Relaxed crystal structures

Li2O (Fm-3m), relaxed in PBE:
{"group": "Fm-3m", "cell": {"a": 4.626}, "sites": [["Li", "8c", 0.25, 0.25, 0.25], ["O", "4a", 0, 0, 0]]}

Li2SiO3 (Cmc21), relaxed in PBE:
{"group": "Cmc2_1", "cell": {"a": 9.448, "b": 5.432, "c": 4.731}, "sites": [["Li", "8b", 0.1745, 0.3454, 0], ["Si", "4a", 0, 0.1713, 0.4916], ["O", "8b", 0.1451, 0.3094, 0.4101], ["O", "4a", 0, 0.1147, 0.8448]]}

Li2MnO3 (C2/m), relaxed in PBE:
{"group": "C2/m", "cell": {"a": 4.958, "b": 8.57, "c": 5.056, "beta": 109.47}, "sites": [["Mn", "4g", 0, 0.167, 0], ["Li", "2b", 0, 0.5, 0], ["Li", "2c", 0, 0, 0.5], ["Li", "4h", 0, 0.6619, 0.5], ["O", "4i", 0.2174, 0, 0.2273], ["O", "8j", 0.2548, 0.3205, 0.2226]]}

Li5AlO4 (Pmmn), relaxed in PBE:
{"group": "Pmmn", "origin": 2, "cell": {"a": 6.466, "b": 6.333, "c": 4.642}, "sites": [["Al", "2a", 0.25, 0.25, 0.2751], ["Li", "2b", 0.25, 0.75, 0.2934], ["Li", "8g", 0.5529, 0.5112, 0.2457], ["O", "4e", 0.25, 0.0133, 0.0689], ["O", "4f", 0.0177, 0.25, 0.4844]]}

Li2BO (P-3m1), relaxed in PBE:
{"group": "P-3m1", "cell": {"a": 3.271, "c": 6.437}, "sites": [["B", "2d", "1/3", "2/3", 0.0366], ["O", "2d", "1/3", "2/3", 0.3021], ["Li", "2c", 0, 0, 0.1793], ["Li", "2d", "1/3", "2/3", 0.6112]]}

Li2B2O (R-3m), relaxed in PBE:
{"group": "R-3m", "cell": {"a": 3.097, "c": 13.657}, "sites": [["O", "3a", 0, 0, 0], ["B", "6c", 0, 0, 0.1588], ["Li", "6c", 0, 0, 0.3892]]}

LiBO (Imma), relaxed in PBE:
{"group": "Imma", "cell": {"a": 4.895, "b": 3.161, "c": 5.896}, "sites": [["B", "4e", 0, 0.25, 0.0758], ["O", "4c", 0.25, 0.25, 0.25], ["Li", "4e", 0, 0.25, 0.6745]]}

LiBO (Pnma), relaxed in PBE:
{"group": "Pnma", "cell": {"a": 4.737, "b": 3.178, "c": 5.706}, "sites": [["B", "4c", 0.0187, 0.25, 0.0804], ["O", "4c", 0.3325, 0.25, 0.1867], ["Li", "4c", -0.089, 0.25, 0.6555]]}

Li2SiO3 (C2/c), relaxed in PBE:
{"group": "C2/c", "cell": {"a": 5.116, "b": 8.151, "c": 4.747, "beta": 113.66}, "sites": [["Si", "4e", 0, 0.0869, 0.25], ["Li", "4e", 0, 0.4172, 0.25], ["Li", "4e", 0, 0.7409, 0.25], ["O", "4d", 0.25, 0.25, 0.5], ["O", "8f", 0.2948, 0.5718, 0.4744]]}
